Relaxed crystal structures

Au4SiO4 (P42/nmc), relaxed in r2SCAN:
{"group": "P4_2/nmc", "origin": 1, "cell": {"a": 6.158, "c": 9.007}, "sites": [["Si", "2a", 0, 0, 0], ["Au", "8e", 0.25, 0.25, 0.25], ["O", "8g", 0, 0.222, 0.1005]]}

Ag4SiO4 (P42/nmc), no spin, relaxed in r2SCAN:
{"group": "P4_2/nmc", "origin": 1, "cell": {"a": 6.126, "c": 9.243}, "sites": [["Si", "2a", 0, 0, 0], ["Ag", "8e", 0.25, 0.25, 0.25], ["O", "8g", 0, 0.2218, 0.0984]]}

Hg4SiO4 (I41/a), relaxed in r2SCAN:
{"group": "I4_1/a", "origin": 1, "cell": {"a": 6.16, "c": 18.847}, "sites": [["Si", "4a", 0, 0, 0], ["Hg", "16f", 0.3032, 0.2446, 0.102], ["O", "16f", 0.0062, 0.2204, 0.0486]]}

Li4PtO4 (C2/m), relaxed in r2SCAN:
{"group": "C2/m", "cell": {"a": 9.837, "b": 3.027, "c": 7.252, "beta": 123.8}, "sites": [["Pt", "2a", 0, 0, 0], ["O", "4i", 0.5768, 0, 0.89], ["O", "4i", 0.2218, 0, 0.2993], ["Li", "4i", 0.7923, 0, 0.1903], ["Li", "4i", 0.3543, 0, 0.6151]]}

Hg4ReO4 (Fddd), relaxed in r2SCAN:
{"group": "Fddd", "origin": 1, "cell": {"a": 5.496, "b": 12.202, "c": 27.073}, "sites": [["Re", "8a", 0, 0, 0], ["Hg", "32h", 0.2499, 0.0011, 0.1421], ["O", "32h", 0.1803, 0.0815, 0.0374]]}

Hg4SO4 (Fddd), no spin, relaxed in r2SCAN:
{"group": "Fddd", "origin": 1, "cell": {"a": 5.99, "b": 9.856, "c": 24.315}, "sites": [["S", "8a", 0, 0, 0], ["Hg", "32h", 0.2449, -0.0092, 0.1419], ["O", "32h", 0.1449, 0.0874, 0.0348]]}

Hg4SO4 (C2/c), relaxed in r2SCAN:
{"group": "C2/c", "cell": {"a": 6.213, "b": 10.148, "c": 11.102, "beta": 98.22}, "sites": [["S", "4e", 0, 0.337, 0.25], ["Hg", "8f", 0.5571, 0.1783, 0.1173], ["Hg", "8f", 0.1742, 0.069, 0.041], ["O", "8f", 0.9132, 0.2485, 0.1444], ["O", "8f", 0.1798, 0.4157, 0.2161]]}

Hg4SO4 (Cccm), relaxed in r2SCAN:
{"group": "Cccm", "cell": {"a": 6.171, "b": 14.69, "c": 9.689}, "sites": [["S", "4a", 0, 0, 0.25], ["Hg", "8l", 0.2963, 0.0598, 0], ["Hg", "8l", 0.6016, 0.1865, 0], ["O", "16m", 0.1375, 0.9416, 0.1601]]}
